Relaxed crystal structures

Mg2(NO3)(OH)3 (P21), relaxed in r2SCAN+rVV10:
{"group": "P2_1", "cell": {"a": 5.453, "b": 6.222, "c": 6.869, "beta": 95.68}, "sites": [["Mg", "2a", 0.0016, 0, -0.0081], ["Mg", "2a", 0.5177, 0.2499, 0.9922], ["O", "2a", 0.1689, 0.7538, 0.1482], ["O", "2a", 0.6949, -0.0041, 0.1368], ["O", "2a", 0.6844, 0.5044, 0.1419], ["O", "2a", 0.1941, 0.2537, 0.1781], ["N", "2a", 0.222, 0.2534, 0.3706], ["O", "2a", 0.3683, 0.1255, 0.4528], ["O", "2a", 0.1, 0.3827, 0.4561], ["H", "2a", 0.163, 0.7591, 0.2874], ["H", "2a", 0.7192, 0.981, 0.2769], ["H", "2a", 0.7082, 0.5205, 0.282]]}

Mg4(NO3)(OH)5F2 (P1), relaxed in r2SCAN+rVV10:
{"group": "P1", "cell": {"a": 6.21, "b": 6.199, "c": 6.783, "alpha": 83.11, "beta": 91.34, "gamma": 119.6}, "sites": [["Mg", "1a", 0, 0, 0], ["Mg", "1a", 0.4902, -0.0111, 0.0051], ["Mg", "1a", 0.0096, 0.5074, 0.0037], ["Mg", "1a", 0.4932, 0.5069, -0.0107], ["F", "1a", 0.1672, 0.3173, 0.1479], ["F", "1a", 0.6523, 0.8015, 0.1494], ["O", "1a", 0.1562, 0.8086, 0.1541], ["H", "1a", 0.1442, 0.7828, 0.2963], ["O", "1a", 0.6603, 0.3035, 0.1869], ["N", "1a", 0.6453, 0.2767, 0.3817], ["O", "1a", 0.8226, 0.4251, 0.4691], ["O", "1a", 0.4558, 0.1039, 0.467], ["O", "1a", 0.3456, 0.1925, 0.859], ["O", "1a", 0.833, 0.191, 0.8712], ["O", "1a", 0.3381, 0.694, 0.8446], ["O", "1a", 0.8355, 0.6823, 0.8568], ["H", "1a", 0.3696, 0.1992, 0.7183], ["H", "1a", 0.8322, 0.2366, 0.7305], ["H", "1a", 0.3521, 0.733, 0.7029], ["H", "1a", 0.837, 0.6817, 0.7154]]}

Mg3ZnO2(NO3)(OH)3 (P21), relaxed in r2SCAN+rVV10:
{"group": "P2_1", "cell": {"a": 5.307, "b": 6.111, "c": 9.327, "beta": 84.76}, "sites": [["O", "2a", -0.0018, 0.25, 0.0061], ["O", "2a", 0.5014, -0.0011, 0.0001], ["Mg", "2a", 0.1419, -0.0069, 0.1257], ["Mg", "2a", 0.1377, 0.5073, 0.1296], ["Mg", "2a", 0.6526, 0.2481, 0.1303], ["Zn", "2a", 0.6411, 0.7526, 0.1379], ["O", "2a", 0.2839, 0.7519, 0.2406], ["O", "2a", 0.8022, 1.0054, 0.2406], ["O", "2a", 0.7903, 0.4971, 0.2399], ["O", "2a", 0.2917, 0.2543, 0.2551], ["N", "2a", 0.2677, 0.2532, 0.3976], ["O", "2a", 0.3805, 0.1119, 0.4593], ["O", "2a", 0.1337, 0.394, 0.4589], ["H", "2a", 0.2723, 0.7529, 0.3439], ["H", "2a", 0.7807, 0.9822, 0.3431], ["H", "2a", 0.7779, 0.5192, 0.3425]]}

Mg6(NO3)(OH)7F4 (P21), relaxed in r2SCAN+rVV10:
{"group": "P2_1", "cell": {"a": 5.361, "b": 6.2, "c": 16.294, "beta": 93.85}, "sites": [["Mg", "2a", 0.0011, -0.0448, 0.0048], ["Mg", "2a", 0.5017, 0.203, -0.005], ["O", "2a", 0.1843, 0.2101, 0.06], ["O", "2a", 0.1764, 0.699, 0.066], ["O", "2a", 0.6769, -0.0458, 0.0685], ["O", "2a", 0.6822, 0.4483, 0.0626], ["H", "2a", 0.204, 0.2255, 0.1185], ["H", "2a", 0.2119, 0.6637, 0.1228], ["H", "2a", 0.6323, 0.0049, 0.1211], ["H", "2a", 0.7111, 0.4203, 0.1202], ["F", "2a", 0.875, 0.2619, 0.233], ["F", "2a", 0.3667, 0.0265, 0.2344], ["F", "2a", 0.3598, 0.4954, 0.2351], ["O", "2a", 0.8574, 0.7565, 0.2222], ["H", "2a", 0.841, 0.7634, 0.1623], ["Mg", "2a", 0.037, 1, 0.2843], ["Mg", "2a", 0.035, 0.5203, 0.2896], ["Mg", "2a", 0.5589, 0.2598, 0.2964], ["Mg", "2a", 0.5467, 0.7608, 0.2896], ["F", "2a", 0.222, 0.7639, 0.3441], ["O", "2a", 0.7337, 1.0063, 0.3513], ["O", "2a", 0.7215, 0.5155, 0.3524], ["O", "2a", 0.2222, 0.2663, 0.3611], ["N", "2a", 0.2364, 0.2648, 0.4433], ["O", "2a", 0.3661, 0.1262, 0.4778], ["O", "2a", 0.119, 0.4032, 0.4775], ["H", "2a", 0.7506, 0.9873, 0.4102], ["H", "2a", 0.7401, 0.5314, 0.4113]]}

Mg6(NO3)(OH)7F4 (P21), relaxed in r2SCAN+rVV10:
{"group": "P2_1", "cell": {"a": 5.381, "b": 6.169, "c": 16.075, "beta": 96.61}, "sites": [["Mg", "2a", -0.0003, 0.9998, -0.006], ["Mg", "2a", 0.5002, 0.2508, 0.9943], ["O", "2a", 0.1948, 0.2447, 0.0629], ["O", "2a", 0.1879, 0.7554, 0.0687], ["O", "2a", 0.6941, 1.0061, 0.0621], ["O", "2a", 0.6887, 0.4961, 0.0689], ["H", "2a", 0.2168, 0.1977, 0.1202], ["H", "2a", 0.2077, 0.8038, 0.1257], ["H", "2a", 0.7196, 0.0451, 0.1202], ["H", "2a", 0.7085, 0.4431, 0.1253], ["F", "2a", 0.8587, 0.2503, 0.2313], ["F", "2a", 0.3418, 0.0123, 0.2318], ["O", "2a", 0.3481, 0.4923, 0.2288], ["H", "2a", 0.3221, 0.4932, 0.1681], ["O", "2a", 0.8464, 0.7561, 0.2238], ["H", "2a", 0.8245, 0.7432, 0.1634], ["Mg", "2a", 0.0328, -0.005, 0.2919], ["Mg", "2a", 0.0343, 0.5114, 0.2894], ["Mg", "2a", 0.5476, 0.2517, 0.294], ["Mg", "2a", 0.5383, 0.7505, 0.2899], ["F", "2a", 0.2258, 0.7533, 0.3487], ["O", "2a", 0.7278, -0.0014, 0.3522], ["F", "2a", 0.7254, 0.5037, 0.3481], ["O", "2a", 0.2295, 0.2606, 0.3611], ["N", "2a", 0.2607, 0.277, 0.4468], ["O", "2a", 0.4298, 0.175, 0.4839], ["O", "2a", 0.1148, 0.3963, 0.4767], ["H", "2a", 0.7453, 0.987, 0.4126]]}

Mg5Zn(NO3)(OH)7F4 (P21), relaxed in r2SCAN+rVV10:
{"group": "P2_1", "cell": {"a": 5.39, "b": 6.181, "c": 16.061, "beta": 96.71}, "sites": [["Zn", "2a", 0.0015, -0.0042, 0.9923], ["Mg", "2a", 0.5001, 0.2479, 0.9939], ["O", "2a", 0.1988, 0.2401, 0.063], ["O", "2a", 0.1947, 0.7518, 0.0704], ["O", "2a", 0.6928, 0.0037, 0.0619], ["O", "2a", 0.684, 0.4921, 0.0697], ["H", "2a", 0.2091, 0.1977, 0.1208], ["H", "2a", 0.1973, 0.8039, 0.1268], ["H", "2a", 0.7288, 0.0452, 0.1196], ["H", "2a", 0.7148, 0.4371, 0.1259], ["F", "2a", 0.857, 0.2502, 0.2309], ["F", "2a", 0.3382, 0.0123, 0.2323], ["O", "2a", 0.3456, 0.4927, 0.2288], ["H", "2a", 0.3226, 0.4977, 0.1681], ["O", "2a", 0.8439, 0.7561, 0.224], ["H", "2a", 0.8175, 0.7427, 0.1636], ["Mg", "2a", 0.0305, 0.9949, 0.2922], ["Mg", "2a", 0.0324, 0.5115, 0.2894], ["Mg", "2a", 0.545, 0.2519, 0.2935], ["Mg", "2a", 0.5359, 0.7505, 0.2901], ["F", "2a", 0.2233, 0.7532, 0.3489], ["O", "2a", 0.7254, 0.9993, 0.3521], ["F", "2a", 0.7237, 0.5031, 0.348], ["O", "2a", 0.2276, 0.2609, 0.3611], ["N", "2a", 0.2597, 0.2784, 0.4468], ["O", "2a", 0.4281, 0.176, 0.4841], ["O", "2a", 0.1154, 0.3989, 0.4766], ["H", "2a", 0.743, 0.9887, 0.4126]]}

Mg11Zn(NO3)2(OH)14F8 (P1), relaxed in r2SCAN+rVV10:
{"group": "P1", "cell": {"a": 5.385, "b": 6.174, "c": 16.065, "alpha": 90.18, "beta": 96.59, "gamma": 90.04}, "sites": [["Zn", "1a", 0.0049, 0.9976, 0.9925], ["Mg", "1a", 0.0042, 0.4978, 0.0061], ["Mg", "1a", 0.5046, 0.2498, 0.9941], ["Mg", "1a", 0.5044, 0.7484, 0.0059], ["O", "1a", 0.2012, 0.2454, 0.0633], ["O", "1a", 0.8081, 0.7392, 0.9372], ["O", "1a", 0.1961, 0.749, 0.07], ["O", "1a", 0.8135, 0.2576, 0.9308], ["O", "1a", 0.6949, 0.0055, 0.0621], ["O", "1a", 0.3087, 0.5036, 0.9379], ["O", "1a", 0.6938, 0.4947, 0.0688], ["O", "1a", 0.3212, 0.9927, 0.9303], ["H", "1a", 0.2205, 0.193, 0.1198], ["H", "1a", 0.7949, 0.7033, 0.8787], ["H", "1a", 0.21, 0.8083, 0.1256], ["H", "1a", 0.8034, 0.298, 0.8729], ["H", "1a", 0.7341, 0.0469, 0.1197], ["H", "1a", 0.2877, 0.5429, 0.8799], ["H", "1a", 0.709, 0.4427, 0.1253], ["H", "1a", 0.2854, 0.938, 0.8742], ["F", "1a", 0.8584, 0.2487, 0.2311], ["F", "1a", 0.1403, 0.7518, 0.7689], ["F", "1a", 0.3398, 0.0109, 0.2316], ["F", "1a", 0.6571, 0.5137, 0.7675], ["O", "1a", 0.3472, 0.4911, 0.2288], ["O", "1a", 0.6509, 0.9938, 0.7713], ["H", "1a", 0.3193, 0.4943, 0.1681], ["H", "1a", 0.6711, 0.9964, 0.8319], ["O", "1a", 0.8458, 0.7547, 0.2239], ["O", "1a", 0.153, 0.2573, 0.7761], ["H", "1a", 0.8241, 0.7409, 0.1635], ["H", "1a", 0.179, 0.2458, 0.8366], ["Mg", "1a", 0.0317, 0.994, 0.2921], ["Mg", "1a", 0.9663, 0.4958, 0.708], ["Mg", "1a", 0.0336, 0.5106, 0.2894], ["Mg", "1a", 0.9649, 0.0122, 0.7107], ["Mg", "1a", 0.5464, 0.251, 0.2934], ["Mg", "1a", 0.4517, 0.7526, 0.7058], ["Mg", "1a", 0.5371, 0.7495, 0.2897], ["Mg", "1a", 0.4609, 0.2515, 0.7097], ["F", "1a", 0.2246, 0.7531, 0.3488], ["F", "1a", 0.7742, 0.2532, 0.6513], ["O", "1a", 0.7259, 0.9986, 0.352], ["O", "1a", 0.2711, 0.4992, 0.6477], ["F", "1a", 0.7244, 0.503, 0.348], ["F", "1a", 0.2736, 0.0039, 0.6518], ["O", "1a", 0.2287, 0.2601, 0.3611], ["O", "1a", 0.7699, 0.7613, 0.6388], ["N", "1a", 0.2599, 0.2775, 0.4467], ["N", "1a", 0.7385, 0.7777, 0.5531], ["O", "1a", 0.4285, 0.1757, 0.484], ["O", "1a", 0.5695, 0.6755, 0.516], ["O", "1a", 0.1145, 0.3974, 0.4766], ["O", "1a", 0.884, 0.8971, 0.5233], ["H", "1a", 0.7424, 0.9881, 0.4124], ["H", "1a", 0.253, 0.4874, 0.5872]]}

Mg3Pd(OH)6Cl2 (C2/m), relaxed in r2SCAN+rVV10:
{"group": "C2/m", "cell": {"a": 11.106, "b": 6.373, "c": 5.672, "beta": 94.59}, "sites": [["Mg", "2a", 0, 0, 0], ["Pd", "2b", 0, 0.5, 0], ["Mg", "4e", 0.25, 0.25, 0], ["Cl", "4i", 0.3125, 0, 0.3557], ["O", "4i", 0.8347, 0, 0.1609], ["O", "8j", 0.5907, 0.2412, 0.1668], ["H", "4i", 0.8242, 0, 0.3284], ["H", "8j", 0.6026, 0.2072, 0.3335]]}

Mg5Zn(NO3)(OH)7F4 (P21), relaxed in r2SCAN:
{"group": "P2_1", "cell": {"a": 5.413, "b": 6.208, "c": 16.316, "beta": 97.01}, "sites": [["Zn", "2a", 0.0011, -0.005, 0.9924], ["Mg", "2a", 0.4999, 0.2469, 0.994], ["O", "2a", 0.1995, 0.2392, 0.062], ["O", "2a", 0.1955, 0.751, 0.0691], ["O", "2a", 0.6934, 0.0026, 0.0609], ["O", "2a", 0.6853, 0.4911, 0.0685], ["H", "2a", 0.2105, 0.1973, 0.1189], ["H", "2a", 0.1975, 0.8008, 0.1248], ["H", "2a", 0.7296, 0.0442, 0.1177], ["H", "2a", 0.7152, 0.4389, 0.1242], ["F", "2a", 0.8545, 0.2503, 0.2322], ["F", "2a", 0.3358, 0.0131, 0.2333], ["O", "2a", 0.3427, 0.4927, 0.2296], ["H", "2a", 0.3197, 0.4958, 0.1699], ["O", "2a", 0.8409, 0.7563, 0.2248], ["H", "2a", 0.8148, 0.7446, 0.1653], ["Mg", "2a", 0.0286, 0.9953, 0.2921], ["Mg", "2a", 0.0305, 0.5117, 0.2893], ["Mg", "2a", 0.5432, 0.252, 0.2936], ["Mg", "2a", 0.5339, 0.7508, 0.2898], ["F", "2a", 0.2222, 0.7535, 0.3472], ["O", "2a", 0.7247, 0.9988, 0.3513], ["F", "2a", 0.7224, 0.5037, 0.3466], ["O", "2a", 0.2267, 0.2623, 0.3604], ["N", "2a", 0.2607, 0.2782, 0.445], ["O", "2a", 0.4272, 0.1733, 0.4811], ["O", "2a", 0.12, 0.3992, 0.4749], ["H", "2a", 0.7404, 0.9886, 0.4108]]}

Mg11Zn(NO3)2(OH)14F8 (P1), relaxed in r2SCAN+rVV10:
{"group": "P1", "cell": {"a": 5.359, "b": 6.201, "c": 16.63, "alpha": 90.09, "beta": 99.34, "gamma": 90.17}, "sites": [["Mg", "1a", 0, 0, 0], ["Mg", "1a", 0.0053, 0.4999, -0.0064], ["Mg", "1a", 0.5001, 0.2488, -0.0001], ["Mg", "1a", 0.5061, 0.749, -0.0057], ["O", "1a", 0.1963, 0.254, 0.0587], ["O", "1a", 0.8092, 0.7528, 0.9348], ["O", "1a", 0.6958, -0.004, 0.0588], ["O", "1a", 0.3102, 0.4952, 0.9348], ["H", "1a", 0.2257, 0.2544, 0.1176], ["H", "1a", 0.7808, 0.754, 0.8759], ["H", "1a", 0.7199, 0.0014, 0.1178], ["H", "1a", 0.2874, 0.4997, 0.876], ["F", "1a", 0.2026, 0.7476, 0.0556], ["F", "1a", 0.8018, 0.2474, 0.9382], ["F", "1a", 0.7048, 0.5017, 0.0567], ["F", "1a", 0.3015, 0.0004, 0.9373], ["F", "1a", 0.2998, 0.2527, 0.2292], ["F", "1a", 0.711, 0.7566, 0.764], ["F", "1a", 0.7715, 0.0293, 0.2268], ["F", "1a", 0.2323, 0.5205, 0.7639], ["O", "1a", 0.2827, 0.7536, 0.2219], ["O", "1a", 0.7343, 0.2618, 0.7718], ["O", "1a", 0.7841, 0.492, 0.2282], ["O", "1a", 0.2301, -0.0025, 0.7658], ["H", "1a", 0.2441, 0.748, 0.1631], ["H", "1a", 0.7594, 0.2561, 0.8306], ["H", "1a", 0.7571, 0.496, 0.1693], ["H", "1a", 0.2606, -0.0073, 0.8248], ["Mg", "1a", 0.4779, -0.0067, 0.2848], ["Mg", "1a", 0.5363, 0.4966, 0.707], ["Mg", "1a", 0.4812, 0.5156, 0.2871], ["Mg", "1a", 0.5342, 0.0214, 0.7068], ["Mg", "1a", 0.9952, 0.2529, 0.2883], ["Mg", "1a", 0.0167, 0.7601, 0.7042], ["Zn", "1a", 0.9913, 0.7427, 0.2909], ["Mg", "1a", 0.0292, 0.2544, 0.706], ["O", "1a", 0.6809, 0.7599, 0.3489], ["O", "1a", 0.3307, 0.2613, 0.6445], ["O", "1a", 0.1845, 1.0047, 0.3469], ["O", "1a", 0.8304, 0.5084, 0.6462], ["O", "1a", 0.1888, 0.494, 0.351], ["O", "1a", 0.8307, 0.0072, 0.6446], ["O", "1a", 0.6865, 0.2597, 0.3596], ["O", "1a", 0.3284, 0.7634, 0.6336], ["N", "1a", 0.7287, 0.2593, 0.4401], ["N", "1a", 0.2858, 0.7641, 0.5532], ["O", "1a", 0.87, 0.1209, 0.4745], ["O", "1a", 0.1421, 0.627, 0.5182], ["O", "1a", 0.6251, 0.3979, 0.4755], ["O", "1a", 0.3917, 0.9024, 0.5183], ["H", "1a", 0.7225, 0.7673, 0.4072], ["H", "1a", 0.3007, 0.2629, 0.586], ["H", "1a", 0.2063, 0.9884, 0.4052], ["H", "1a", 0.8072, 0.4938, 0.5878], ["H", "1a", 0.2254, 0.5143, 0.4091], ["H", "1a", 0.7901, 0.0208, 0.5863]]}
